Relaxed structures from a DFT study of interstitial O near the interface of amorphous HfO2 on amorphous In3GaZn2O8

They can include metastable forms and reference structures, such as a clean host or a free molecule. Learned potentials proposed many of the starting structures, and made any amorphous part.

A periodic cell (Ga10Hf40In30O161Zn20, charge +1, net moment 1 μB), relaxed in r2SCAN:
261
Lattice="11 0 0 0 11 0 0 0 26.6804" pbc="T T T"
O 7.9 0.969 0
O 4.334 5.73 0.326
In 1.691 9.27 0.284
O 5.014 0.037 0.531
Ga 0.816 4.107 0.724
O 3.435 8.26 0.711
In 9.622 1.848 0.95
O 10.455 5.438 0.871
Zn 5.003 1.913 1.055
O 0.302 7.808 1.151
O 6.987 5.374 1.417
O 7.447 9.645 1.447
Zn 6.913 7.494 1.565
In 9.633 9.395 1.819
O 0.542 2.662 1.911
In 4.778 9.523 1.945
O 0.706 10.217 1.916
O 1.902 5.063 1.986
Zn 7.206 0.46 2.123
In 1.812 0.978 2.069
In 3.634 6.512 2.092
O 8.774 7.431 2.211
In 8.848 5.255 2.339
O 3.508 2.194 2.382
Zn 5.913 4.164 2.434
Ga 0.693 6.47 2.416
O 9.224 0.42 2.471
O 6.342 2.299 2.515
O 9.081 3.191 2.745
O 5.311 7.651 2.807
O 3.103 10.439 2.996
Zn 2.982 3.815 3.301
O 2.088 7.353 3.275
O 5.79 10.739 3.449
O 4.554 5.027 3.461
Zn 4.299 0.941 3.748
O 10.543 5.779 3.674
In 1.544 9.252 3.785
Zn 7.698 2.39 3.948
In 10.938 3.491 3.948
O 10.326 9.155 3.947
O 0.696 1.324 4.194
O 7.846 5.592 4.24
In 9.96 0.18 4.511
In 9.149 7.42 4.512
In 5.721 6.558 4.678
O 8.012 0.675 4.946
O 1.852 3.792 4.88
O 7.194 8.06 4.973
In 6.568 9.949 5.207
O 3.572 1.406 5.418
O 9.771 3.672 5.646
O 7.039 3.057 5.671
Ga 8.047 4.635 5.836
O 3.816 6.871 5.752
O 1.823 9.16 5.849
In 1.595 1.487 6.114
In 2.613 5.215 6.228
O 6.244 5.431 6.346
O 4.69 9.692 6.375
O 10.758 0.158 6.509
O 9.846 7.972 6.453
Ga 3.338 8.42 6.607
Ga 4.23 0.436 6.847
Zn 5.453 3.55 6.829
Zn 0.222 9.241 6.946
In 7.616 1.409 6.962
O 7.248 10.363 7.106
O 5.539 1.572 7.423
O 8.745 5.37 7.441
O 0.981 5.588 7.404
O 3.764 4.129 7.52
In 10.513 4.075 7.639
O 2.664 0.447 7.798
O 0.877 2.42 7.905
Ga 9.122 7.138 7.87
O 9.074 2.349 8.054
Zn 6.471 5.991 8.137
O 2.95 8.106 8.439
In 10.505 0.78 8.504
O 7.504 7.582 8.695
O 6.344 4.044 8.778
Zn 1.43 6.643 8.949
In 6.607 9.539 8.852
O 0.484 9.763 8.904
O 8.808 9.998 8.948
O 10.385 7.036 9.246
Zn 2.158 2.112 9.347
Zn 5.425 1.353 9.414
In 2.624 10.001 9.4
In 4.371 4.452 9.546
O 4.808 10.448 9.546
O 7.283 1.251 9.707
In 8.031 3.373 9.741
O 5.332 6.421 9.735
O 10.041 4.241 9.783
O 4.003 2.458 9.928
O 2.694 5.607 10.155
O 9.142 9.822 10.23
Ga 10.757 8.658 10.34
O 10.28 1.131 10.517
O 2.235 0.549 10.696
In 3.729 7.359 10.657
Ga 9.787 5.897 10.764
O 1.354 7.749 10.793
In 6.988 7.093 11.04
O 6.511 9.105 10.969
O 1.615 3.013 11.144
O 7.981 5.285 11.13
In 8.34 0.698 11.365
O 9.174 7.643 11.352
In 10.601 3.026 11.634
O 3.447 9.174 11.553
Ga 5.078 10.123 11.6
Zn 0.717 0.37 11.832
O 8.485 2.767 11.801
In 3.549 1.947 11.953
O 4.02 4.082 12.103
In 2.024 4.851 12.054
O 10.941 9.613 12.102
O 5.447 0.884 12.197
O 10.853 5.237 12.164
O 5.252 6.825 12.448
Zn 8.082 4.326 12.92
In 1.446 8.313 12.855
O 8.016 10.603 13.032
In 9.188 8.774 13.131
O 10.786 1.47 13.151
Ga 4.957 5.162 13.221
O 2.317 6.457 13.441
O 2.609 0.976 13.553
O 5.175 9.832 13.628
O 6.399 4.176 13.742
O 1.213 3.875 13.908
O 10.72 7.535 13.94
O 7.693 7.639 13.971
Zn 5.829 8.009 13.961
Hf 6.354 0.386 14.24
O 9.265 4.632 14.404
Hf 0.082 5.616 14.395
Zn 3.383 10.371 14.379
Hf 1.19 2.024 14.684
O 2.29 8.757 14.743
Zn 9.8 0.707 14.75
O 5.228 1.935 15.049
O 4.349 5.307 14.991
O 8.078 0.404 15.392
Hf 3.139 6.94 15.416
O 0.497 10.922 15.375
Zn 8.316 6.715 15.514
O 10.443 2.417 15.678
Hf 5.856 3.904 15.721
O 4.91 7.963 15.667
O 1.532 5.81 15.951
O 5.819 10.743 16.143
O 2.476 2.407 16.205
O 7.52 2.796 16.334
O 10.036 5.973 16.264
O 3.107 10.757 16.31
Hf 9.273 3.893 16.417
O 7.005 5.437 16.355
Hf 1.374 9.729 16.678
Hf 4.352 1.242 16.826
O 7.664 7.944 17.011
Hf 5.826 8.923 17.193
Hf 7.811 0.931 17.323
O 4.718 3.408 17.309
O 2.525 7.822 17.325
O 10.82 8.296 17.377
O 0.115 4.096 17.616
O 9.505 10.685 17.646
Hf 0.638 6.421 17.698
Hf 1.995 3.318 17.902
O 8.627 4.633 18.219
O 5.956 1.274 18.288
O 9.23 2.061 18.28
Hf 7.092 6.015 18.33
Hf 9.049 8.81 18.317
O 5.322 7.375 18.412
O 4.512 9.886 18.525
O 7.241 10.031 18.498
O 1.304 10.66 18.479
O 3.372 1.903 18.657
O 2.191 5.156 18.742
O 0.896 2.119 19.121
Hf 10.49 0.549 19.24
O 5.995 4.821 19.346
Hf 3.602 8.137 19.345
Hf 5.252 3.003 19.418
Hf 10.043 3.662 19.447
O 10.678 5.856 19.52
O 8.357 7.185 19.475
O 1.479 7.699 19.735
O 10.021 9.479 19.989
Hf 5.921 10.699 20.027
Hf 2.521 0.661 20.064
O 6.835 2.422 20.487
Hf 1.534 5.758 20.642
O 3.633 6.58 20.646
O 4.53 1.028 20.707
O 9.834 1.924 20.725
O 2.738 9.688 20.713
O 8.724 4.497 20.756
O 5.123 9.046 20.919
O 0.66 0.169 21.006
O 0.496 3.974 21.042
O 4.306 3.678 21.125
Hf 9.299 6.349 21.143
Hf 0.716 9.064 21.18
O 7.365 10.667 21.373
O 2.318 1.913 21.696
O 0.112 6.975 21.887
Hf 7.486 3.454 21.986
Hf 0.344 2.122 22.074
O 8.032 7.617 22.09
Hf 4.425 5.485 22.187
O 6.433 5.187 22.384
O 2.285 5.613 22.525
Hf 4.156 2.143 22.639
Hf 3.934 9.13 22.576
Hf 8.206 9.53 22.666
O 1.982 8.564 22.809
O 10.22 9.402 22.798
O 4.2 0.033 23.11
O 8.874 5.383 23.109
O 6.192 2.338 23.255
O 8.886 2.598 23.29
O 4.813 7.35 23.264
O 4.056 4.053 23.608
O 0.621 0.651 23.736
O 0.446 3.221 23.808
Hf 7.27 6.583 23.801
Hf 1.4 6.863 23.788
O 7.255 8.641 24.264
O 8.608 10.908 24.286
Hf 9.737 4.163 24.513
O 3.221 1.845 24.558
Hf 7.504 1.706 24.705
Hf 10.51 10.246 24.69
O 10.966 5.89 24.846
O 3.774 9.187 24.844
O 6.131 0.176 24.949
O 5.78 5.796 25.003
O 2.824 6.292 25.043
O 0.599 8.482 25.233
Hf 4.118 0.112 25.257
Hf 1.188 1.877 25.285
O 8.056 3.517 25.502
O 8.423 6.331 25.528
Hf 3.861 4.308 25.576
Hf 4.505 7.375 25.587
Hf 7.294 9.85 26.064
O 10.818 0.567 26.205
O 10.608 3.134 26.192
Hf 10.123 7.091 26.24
O 9.297 9.092 26.236
O 5.317 3.152 26.321
O 2.166 3.521 26.279
Zn 6.774 4.705 26.313
O 2.36 0.301 26.482
O 6.037 8.279 26.602

A periodic cell (Ga10Hf40In30O161Zn20, charge +2, net moment 2 μB), relaxed in HSE06:
261
Lattice="11 0 0 0 11 0 0 0 26.6804" pbc="T T T"
O 4.328 5.814 0.335
In 1.663 9.286 0.308
O 5.012 0.113 0.542
O 3.429 8.336 0.69
Ga 0.794 4.12 0.757
O 10.434 5.457 0.872
In 9.656 1.845 0.968
Zn 5.013 1.966 1.13
O 0.267 7.852 1.176
O 7.024 5.393 1.406
Zn 6.872 7.493 1.538
O 7.399 9.714 1.458
In 9.585 9.415 1.82
In 1.899 1.018 1.875
O 0.573 2.641 1.931
O 1.891 5.141 1.941
In 4.804 9.594 1.946
O 0.657 10.294 1.911
In 3.603 6.599 2.081
Zn 7.168 0.513 2.175
O 8.739 7.446 2.157
Zn 5.886 4.239 2.402
In 8.852 5.229 2.351
Ga 0.67 6.502 2.43
O 9.186 0.439 2.459
O 3.526 2.237 2.456
O 6.428 2.397 2.492
O 5.273 7.706 2.759
O 9.164 3.21 2.866
O 3.08 10.508 2.866
O 2.056 7.447 3.234
Zn 2.982 3.901 3.262
O 4.568 5.118 3.451
O 5.715 10.831 3.506
O 10.477 5.841 3.648
In 1.502 9.344 3.689
Zn 4.124 0.916 3.884
Zn 7.659 2.52 3.992
O 10.246 9.184 3.979
In 10.984 3.503 4.09
O 7.799 5.572 4.29
In 9.905 0.237 4.441
O 0.595 1.405 4.416
In 9.026 7.418 4.397
In 5.7 6.6 4.664
O 7.102 8.165 4.75
O 1.865 4.12 4.775
O 7.953 0.731 4.934
In 6.553 10.01 5.228
O 3.47 1.388 5.595
O 2.099 9.731 5.612
O 3.819 6.995 5.747
O 0.788 7.191 5.694
O 7.074 3.142 5.781
O 9.817 3.858 5.769
Ga 8.075 4.717 5.965
In 1.517 0.787 6.224
In 2.69 5.257 6.266
O 6.323 5.622 6.451
O 9.265 7.671 6.476
Ga 3.329 8.623 6.491
O 4.845 9.751 6.48
O 10.44 0.04 6.569
O 0.71 7.854 6.681
In 7.683 1.406 6.925
Ga 4.25 0.448 6.969
Zn 5.576 3.559 7.017
Zn 9.46 9.451 7.058
O 7.6 10.254 7.138
O 5.658 1.478 7.44
O 3.975 4.379 7.588
O 1.177 5.362 7.644
In 10.67 3.95 7.704
O 8.646 5.084 7.779
O 0.84 2.126 7.921
O 2.721 0.209 7.975
Ga 8.965 6.862 8.049
O 9.014 2.352 8.142
Zn 5.946 6.418 8.066
O 2.903 8.161 8.246
In 10.318 0.78 8.604
O 7.42 7.625 8.804
Zn 1.573 6.734 8.973
In 6.87 9.714 9.035
O 9.864 9.742 9.011
O 6.214 3.586 9.062
Zn 2.167 1.815 9.33
O 10.378 6.917 9.263
Zn 5.654 1.504 9.47
O 7.428 0.658 9.643
In 8.134 3.678 9.632
In 2.898 9.754 9.595
In 4.294 4.374 9.671
O 4.965 10.433 9.658
O 10.201 4.188 9.842
O 3.965 2.33 9.901
O 5.299 6.335 9.856
O 2.671 5.669 10.303
Ga 10.514 8.65 10.32
O 1.327 8.195 10.536
O 10.309 1.06 10.615
O 2.216 0.34 10.728
Ga 9.892 5.877 10.8
In 7.047 7.085 10.98
O 8.086 5.319 11.129
O 6.732 9.11 11.132
O 1.662 2.892 11.202
In 3.853 7.093 11.241
O 9.2 7.683 11.331
In 8.393 0.722 11.418
O 8.457 2.787 11.637
In 10.623 2.969 11.604
O 3.647 9.072 11.587
Ga 5.241 10.114 11.627
Zn 0.732 0.338 11.918
In 3.558 1.842 11.914
O 4.091 4.051 12.059
In 2.049 4.716 12.128
O 10.81 9.631 12.097
O 5.502 0.902 12.221
O 10.912 5.21 12.19
O 5.505 6.71 12.56
In 1.375 8.317 12.748
Zn 8.062 4.219 12.907
O 2.625 6.584 13.099
In 9.173 8.785 13.148
O 8.085 10.682 13.104
O 10.785 1.509 13.183
Ga 5.02 5.049 13.272
O 2.615 0.959 13.543
O 5.245 9.85 13.661
O 6.424 4.049 13.812
O 10.759 7.462 13.824
O 1.256 3.896 13.956
Zn 5.912 8.033 14.025
O 7.77 7.707 14.093
Hf 6.367 0.431 14.296
O 9.23 4.548 14.404
Hf 10.996 5.555 14.38
Zn 3.402 10.348 14.362
O 2.281 8.747 14.601
Hf 1.205 1.998 14.711
Zn 9.802 0.714 14.794
O 4.334 5.304 14.977
O 5.206 1.934 15.122
O 8.072 0.467 15.447
Hf 3.148 7.013 15.357
O 0.512 10.927 15.381
Zn 8.301 6.731 15.615
O 10.478 2.427 15.695
O 4.915 7.979 15.687
Hf 5.83 3.912 15.805
O 1.509 5.9 15.802
O 2.475 2.369 16.236
O 10.022 5.952 16.23
O 5.831 10.756 16.183
O 3.117 10.716 16.293
O 7.493 2.828 16.406
O 6.947 5.475 16.398
Hf 9.277 3.864 16.452
Hf 1.379 9.737 16.723
Hf 4.334 1.214 16.874
O 7.66 7.964 17.077
O 2.462 7.846 17.215
Hf 5.827 8.946 17.231
Hf 7.805 0.959 17.375
O 4.655 3.416 17.353
O 10.797 8.301 17.39
O 0.159 4.141 17.595
Hf 0.658 6.424 17.632
O 9.492 10.722 17.693
Hf 2.04 3.34 17.912
O 9.266 2.125 18.25
O 8.662 4.695 18.213
O 5.951 1.293 18.33
Hf 7.102 6.043 18.371
Hf 9.057 8.84 18.368
O 5.327 7.416 18.455
O 4.513 9.928 18.54
O 7.234 10.057 18.53
O 1.304 10.696 18.489
O 3.375 1.906 18.688
O 2.2 5.213 18.698
O 0.917 2.17 19.13
Hf 10.508 0.605 19.249
O 6.002 4.824 19.335
Hf 10.079 3.723 19.448
Hf 5.252 3.019 19.464
O 10.716 5.921 19.502
O 8.366 7.22 19.514
Hf 3.672 8.19 19.464
O 1.561 7.771 19.767
O 10.043 9.521 20.012
Hf 5.911 10.736 20.049
Hf 2.518 0.715 20.116
O 6.846 2.456 20.513
Hf 1.562 5.818 20.625
O 4.532 1.071 20.737
O 9.849 1.986 20.708
O 8.735 4.54 20.74
O 3.662 6.57 20.662
O 2.741 9.764 20.777
O 5.086 9.058 20.924
O 0.653 0.227 21.015
O 0.507 4.034 21.036
O 4.325 3.715 21.165
Hf 9.326 6.38 21.154
Hf 0.73 9.113 21.203
O 7.341 10.666 21.391
O 2.318 1.966 21.731
O 0.141 7.022 21.876
Hf 7.501 3.51 21.998
Hf 0.337 2.182 22.084
O 8.066 7.64 22.111
Hf 4.423 5.521 22.248
O 6.437 5.236 22.397
O 2.282 5.655 22.525
Hf 3.923 9.191 22.633
Hf 4.169 2.19 22.674
Hf 8.226 9.552 22.675
O 1.985 8.608 22.843
O 10.241 9.43 22.813
O 4.224 0.091 23.136
O 8.878 5.399 23.096
O 6.212 2.388 23.267
O 8.91 2.639 23.285
O 4.803 7.405 23.276
O 0.604 0.703 23.73
O 4.054 4.084 23.651
O 0.44 3.275 23.822
Hf 7.281 6.619 23.81
Hf 1.395 6.894 23.791
O 7.278 8.676 24.265
O 8.628 10.93 24.279
Hf 9.726 4.218 24.537
O 3.214 1.873 24.581
Hf 7.541 1.731 24.692
Hf 10.524 10.282 24.696
O 3.788 9.248 24.843
O 10.968 5.934 24.861
O 6.15 0.223 24.961
O 5.776 5.853 25.007
O 2.827 6.334 25.041
Hf 4.137 0.165 25.28
Hf 1.177 1.934 25.265
O 0.594 8.517 25.26
O 8.034 3.555 25.472
O 8.443 6.34 25.507
Hf 3.828 4.378 25.615
Hf 4.505 7.433 25.596
Hf 7.308 9.9 26.071
O 10.842 0.605 26.199
O 10.588 3.159 26.213
O 2.147 3.546 26.303
Zn 6.75 4.723 26.304
Hf 10.113 7.119 26.264
O 9.296 9.129 26.258
O 5.26 3.25 26.418
O 2.358 0.324 26.491
O 6.048 8.331 26.58
O 7.948 1.011 26.656

A periodic cell (Ga10Hf40In30O161Zn20, charge +2, net moment 2 μB), relaxed in HSE06:
261
Lattice="11 0 0 0 11 0 0 0 26.6804" pbc="T T T"
O 4.34 5.798 0.325
In 1.682 9.274 0.269
O 5.017 0.092 0.529
Ga 0.81 4.107 0.735
O 3.433 8.315 0.704
In 9.649 1.847 0.937
O 10.453 5.465 0.859
Zn 5.038 1.952 1.088
O 0.261 7.854 1.173
O 7.035 5.402 1.386
Zn 6.887 7.484 1.546
O 7.414 9.698 1.453
In 9.612 9.408 1.797
In 1.914 1.015 1.861
O 0.58 2.628 1.902
O 1.899 5.115 1.932
In 4.845 9.567 1.929
O 0.691 10.276 1.895
In 3.619 6.57 2.078
Zn 7.192 0.481 2.215
O 8.748 7.477 2.239
In 8.864 5.235 2.321
O 9.221 0.412 2.432
O 3.542 2.23 2.422
Zn 5.91 4.231 2.397
Ga 0.677 6.479 2.405
O 6.42 2.372 2.464
O 9.159 3.2 2.772
O 5.293 7.688 2.784
O 3.121 10.499 2.869
O 2.061 7.397 3.24
Zn 2.992 3.875 3.283
O 4.57 5.093 3.429
O 5.758 10.777 3.517
O 10.501 5.808 3.639
In 1.582 9.322 3.614
Zn 4.204 0.923 3.819
Zn 7.684 2.526 3.939
In 10.977 3.532 4.03
O 10.323 9.224 4.072
O 7.8 5.554 4.234
In 9.903 0.32 4.431
O 0.614 1.436 4.368
In 9.014 7.376 4.417
In 5.654 6.584 4.692
O 1.853 4.069 4.79
O 7.959 0.74 4.881
O 7.119 8.085 4.922
In 6.579 9.965 5.282
O 3.43 1.371 5.488
O 6.995 3.134 5.67
O 9.761 3.724 5.687
O 3.745 6.954 5.706
O 1.82 9.394 5.681
Ga 8.04 4.68 5.891
Zn 10.907 9.121 6.093
In 1.492 1.117 6.255
In 2.576 5.293 6.279
O 4.692 9.77 6.309
O 6.248 5.529 6.394
O 9.724 7.694 6.368
Ga 3.293 8.542 6.509
O 10.575 0.019 6.551
Ga 4.242 0.478 6.873
In 7.564 1.458 6.857
Zn 5.461 3.627 6.906
O 7.457 10.39 7.149
O 5.554 1.597 7.431
O 0.996 5.567 7.545
O 3.783 4.26 7.559
O 8.709 5.249 7.558
In 10.56 4.017 7.662
O 2.753 0.315 7.924
O 0.771 2.217 7.929
Ga 9.095 7.007 7.917
O 8.951 2.382 8.042
O 0.625 8.92 8.104
Zn 6.316 6.073 8.197
O 2.903 8.179 8.295
In 10.125 0.717 8.501
O 7.52 7.576 8.753
O 0.784 9.922 8.754
O 6.287 4.008 8.855
Zn 1.468 6.737 9.058
In 7.159 9.718 9.075
Zn 2.128 1.888 9.348
O 10.307 6.967 9.328
Zn 5.55 1.356 9.442
In 4.284 4.421 9.603
In 3.095 9.848 9.555
O 9.306 9.892 9.576
O 5.121 10.41 9.62
O 7.415 0.946 9.696
In 8.025 3.403 9.736
O 10.069 4.166 9.793
O 4.02 2.382 9.895
O 5.28 6.375 9.868
O 2.643 5.676 10.281
O 10.455 1.112 10.48
Ga 10.338 8.622 10.49
O 2.319 0.371 10.715
O 1.178 8.118 10.68
Ga 9.781 5.805 10.788
In 7.019 7.039 10.983
O 7.995 5.212 11.145
O 6.788 9.089 11.144
O 1.682 2.916 11.15
In 3.833 7.1 11.231
In 8.603 0.54 11.332
O 9.125 7.559 11.48
O 3.694 9.09 11.514
In 10.643 2.963 11.562
Ga 5.308 10.091 11.63
O 8.513 2.66 11.699
Zn 0.795 0.302 11.861
In 3.588 1.866 11.913
O 4.073 4.059 12.061
In 2.038 4.728 12.115
O 5.476 0.879 12.239
O 10.875 5.165 12.163
O 10.727 9.666 12.185
O 5.481 6.712 12.578
In 1.297 8.277 12.79
Zn 8.05 4.132 12.907
O 10.821 1.469 13.121
O 2.619 6.577 13.104
O 8.084 10.675 13.078
In 9.117 8.764 13.242
Ga 5.013 5.043 13.27
O 2.616 0.946 13.52
O 5.248 9.827 13.659
O 6.401 4.019 13.81
O 1.249 3.872 13.927
O 10.715 7.421 13.876
Zn 5.872 8.006 14.042
O 7.722 7.72 14.197
Hf 6.37 0.421 14.263
Zn 3.396 10.331 14.331
O 9.191 4.524 14.415
Hf 10.964 5.502 14.372
O 2.259 8.735 14.6
Zn 9.796 0.704 14.713
Hf 1.204 1.97 14.683
O 4.323 5.284 14.98
O 5.194 1.906 15.116
Hf 3.127 6.98 15.344
O 8.081 0.453 15.417
O 0.5 10.913 15.366
O 10.468 2.412 15.646
Zn 8.291 6.671 15.639
O 4.875 7.963 15.7
Hf 5.811 3.885 15.797
O 1.491 5.86 15.788
O 2.465 2.338 16.22
O 10.012 5.903 16.24
O 5.855 10.738 16.179
O 3.117 10.684 16.273
O 7.475 2.798 16.402
O 6.918 5.443 16.414
Hf 9.265 3.817 16.454
Hf 1.369 9.713 16.694
Hf 4.332 1.176 16.86
O 7.646 7.922 17.099
O 2.438 7.812 17.205
Hf 5.822 8.921 17.221
Hf 7.796 0.918 17.345
O 4.637 3.393 17.351
O 10.783 8.271 17.375
O 0.155 4.099 17.591
Hf 0.648 6.396 17.614
O 9.483 10.687 17.68
Hf 2.041 3.31 17.895
O 9.271 2.096 18.218
O 8.649 4.661 18.217
O 5.947 1.267 18.32
Hf 7.088 6.016 18.378
Hf 9.05 8.808 18.362
O 5.316 7.394 18.454
O 4.506 9.908 18.527
O 7.231 10.031 18.526
O 1.299 10.666 18.471
O 3.371 1.873 18.672
O 2.194 5.185 18.687
O 0.92 2.138 19.123
Hf 10.506 0.576 19.225
Hf 5.243 2.988 19.447
Hf 10.074 3.695 19.435
O 5.991 4.798 19.351
Hf 3.662 8.17 19.445
O 10.713 5.894 19.494
O 8.361 7.191 19.518
O 1.555 7.747 19.76
O 10.039 9.494 20.005
Hf 5.912 10.718 20.035
Hf 2.512 0.688 20.097
O 6.841 2.423 20.498
Hf 1.561 5.791 20.606
O 3.659 6.552 20.649
O 4.527 1.05 20.725
O 9.843 1.957 20.688
O 8.742 4.514 20.745
O 2.738 9.739 20.765
O 5.084 9.039 20.911
O 0.649 0.202 21
O 0.506 4.005 21.024
Hf 9.328 6.358 21.146
O 4.322 3.689 21.155
Hf 0.727 9.089 21.189
O 7.335 10.648 21.387
O 2.317 1.937 21.717
O 0.143 6.999 21.869
Hf 7.49 3.483 21.976
Hf 0.337 2.155 22.057
O 8.066 7.625 22.105
Hf 4.429 5.498 22.222
O 6.441 5.218 22.388
O 2.288 5.626 22.509
Hf 3.925 9.168 22.614
Hf 4.166 2.167 22.657
Hf 8.221 9.536 22.668
O 1.986 8.588 22.832
O 10.237 9.41 22.805
O 4.229 0.065 23.125
O 8.884 5.395 23.096
O 6.208 2.368 23.256
O 8.903 2.623 23.268
O 4.8 7.385 23.267
O 4.06 4.068 23.637
O 0.609 0.681 23.715
O 0.443 3.249 23.799
Hf 7.288 6.605 23.798
Hf 1.41 6.869 23.766
O 7.272 8.662 24.264
O 8.629 10.917 24.269
Hf 9.736 4.194 24.509
O 3.216 1.851 24.564
Hf 7.538 1.72 24.679
Hf 10.524 10.272 24.678
O 10.981 5.912 24.837
O 3.78 9.228 24.845
O 6.152 0.206 24.95
O 5.788 5.844 25
O 2.835 6.319 25.034
Hf 1.184 1.92 25.245
O 0.601 8.502 25.243
Hf 4.142 0.145 25.263
O 8.05 3.541 25.466
O 8.454 6.349 25.505
Hf 3.84 4.366 25.596
Hf 4.514 7.416 25.586
Hf 7.312 9.892 26.064
O 10.846 0.596 26.183
O 10.602 3.159 26.193
Hf 10.137 7.109 26.226
O 2.16 3.53 26.28
Zn 6.762 4.709 26.289
O 9.303 9.117 26.251
O 5.282 3.233 26.377
O 2.365 0.311 26.48
O 7.951 0.992 26.639
O 6.042 8.326 26.596
